Relaxed structures: Ta2Nb9

Films of Ta2Nb9 with (001) faces were cut to different thicknesses. Each has the bulk's composition, and bare surfaces. Indices refer to the conventional cell of the ordered crystal (C2/m). On the cubic axes of the simpler crystal in which Nb and Ta aren't told apart, (001) is of the type {433}. The in-plane lattice was held at the bulk's, and all atoms relaxed.

The (001) surface of Ta2Nb9 (C2/m), 6.2 Å film, relaxed in r2SCAN:
11
Lattice="4.6744 0 0 -2.3372 6.7904 0 0 0 18.6432" pbc="T T F"
Nb 0 3.306 6.82
Ta 0 6.013 7.239
Nb 2.337 2.005 7.659
Nb 2.337 4.773 8.199
Nb 0 0.799 8.689
Nb 0 3.564 9.322
Nb 0 6.329 9.954
Nb 2.337 2.355 10.444
Nb 2.337 5.122 10.984
Ta 0 1.114 11.404
Nb 0 3.822 11.823

The (001) surface of Ta2Nb9 (C2/m), 6.2 Å film, relaxed in PBEsol:
11
Lattice="4.6369 0 0 -2.3184 6.7085 0 0 0 18.6432" pbc="T T F"
Nb 0 3.255 6.828
Ta 0 5.933 7.245
Nb 2.318 1.979 7.677
Nb 2.318 4.719 8.209
Nb 0 0.787 8.699
Nb 0 3.521 9.322
Nb 0 6.255 9.944
Nb 2.318 2.322 10.434
Nb 2.318 5.063 10.966
Ta 0 1.108 11.398
Nb 0 3.786 11.815

The (001) surface of Ta2Nb9 (C2/m), 12.4 Å film, relaxed in r2SCAN:
22
Lattice="4.6744 0 0 -2.3372 6.7904 0 0 0 24.8467" pbc="T T F"
Nb 0 3.302 6.812
Ta 0 6.025 7.28
Nb 2.337 2.038 7.671
Nb 2.337 4.727 8.194
Nb 0 0.799 8.635
Nb 0 3.603 9.381
Nb 0 6.367 9.903
Nb 2.337 2.351 10.45
Nb 2.337 5.18 11.032
Ta 0 1.195 11.568
Nb 0 3.956 12.169
Nb 0 6.735 12.677
Ta 2.337 2.706 13.279
Nb 2.337 5.512 13.815
Nb 0 1.55 14.397
Nb 0 4.325 14.944
Nb 2.337 0.298 15.466
Nb 2.337 3.102 16.211
Nb 2.337 5.964 16.653
Nb 0 1.863 17.176
Ta 0 4.667 17.566
Nb 2.337 0.599 18.035

The (001) surface of Ta2Nb9 (C2/m), 12.4 Å film, relaxed in PBEsol:
22
Lattice="4.6369 0 0 -2.3184 6.7085 0 0 0 24.8467" pbc="T T F"
Nb 0 3.238 6.852
Ta 0 5.938 7.303
Nb 2.318 2.001 7.706
Nb 2.318 4.671 8.226
Nb 0 0.778 8.668
Nb 0 3.552 9.401
Nb 0 6.284 9.918
Nb 2.318 2.319 10.466
Nb 2.318 5.118 11.031
Ta 0 1.174 11.569
Nb 0 3.909 12.162
Nb 0 6.654 12.685
Ta 2.318 2.679 13.277
Nb 2.318 5.445 13.816
Nb 0 1.535 14.381
Nb 0 4.278 14.929
Nb 2.318 0.302 15.446
Nb 2.318 3.076 16.178
Nb 2.318 5.892 16.621
Nb 0 1.853 17.141
Ta 0 4.625 17.544
Nb 2.318 0.616 17.995

The (001) surface of Ta2Nb9 (C2/m), 18.6 Å film, relaxed in r2SCAN:
33
Lattice="4.6744 0 0 -2.3372 6.7904 0 0 0 31.0502" pbc="T T F"
Nb 0 3.276 6.783
Ta 0 5.987 7.253
Nb 2.337 2.003 7.643
Nb 2.337 4.685 8.169
Nb 0 0.765 8.615
Nb 0 3.566 9.361
Nb 0 6.331 9.874
Nb 2.337 2.308 10.426
Nb 2.337 5.132 11.003
Ta 0 1.14 11.55
Nb 0 3.915 12.116
Nb 0 6.694 12.654
Ta 2.337 2.671 13.251
Nb 2.337 5.512 13.807
Nb 0 1.517 14.395
Nb 0 4.31 14.936
Nb 2.337 0.337 15.525
Nb 2.337 3.155 16.114
Nb 2.337 5.948 16.655
Nb 0 1.953 17.243
Ta 0 4.794 17.799
Nb 2.337 0.77 18.396
Nb 2.337 3.55 18.934
Ta 2.337 6.325 19.5
Nb 0 2.333 20.047
Nb 0 5.157 20.624
Nb 2.337 1.134 21.176
Nb 2.337 3.899 21.689
Nb 2.337 6.7 22.436
Nb 0 2.779 22.881
Nb 0 5.462 23.408
Ta 2.337 1.478 23.797
Nb 2.337 4.189 24.268

The (001) surface of Ta2Nb9 (C2/m), 18.6 Å film, relaxed in PBEsol:
33
Lattice="4.6369 0 0 -2.3184 6.7085 0 0 0 31.0502" pbc="T T F"
Nb 0 3.214 6.842
Ta 0 5.9 7.294
Nb 2.318 1.968 7.705
Nb 2.318 4.631 8.224
Nb 0 0.745 8.671
Nb 0 3.517 9.402
Nb 0 6.25 9.913
Nb 2.318 2.278 10.463
Nb 2.318 5.071 11.027
Ta 0 1.122 11.577
Nb 0 3.871 12.144
Nb 0 6.615 12.688
Ta 2.318 2.649 13.273
Nb 2.318 5.447 13.826
Nb 0 1.5 14.401
Nb 0 4.262 14.944
Nb 2.318 0.333 15.525
Nb 2.318 3.113 16.106
Nb 2.318 5.875 16.649
Nb 0 1.928 17.225
Ta 0 4.726 17.777
Nb 2.318 0.76 18.362
Nb 2.318 3.503 18.907
Ta 2.318 6.253 19.473
Nb 0 2.304 20.023
Nb 0 5.097 20.587
Nb 2.318 1.125 21.138
Nb 2.318 3.857 21.648
Nb 2.318 6.63 22.379
Nb 0 2.743 22.827
Nb 0 5.407 23.345
Ta 2.318 1.475 23.756
Nb 2.318 4.161 24.209
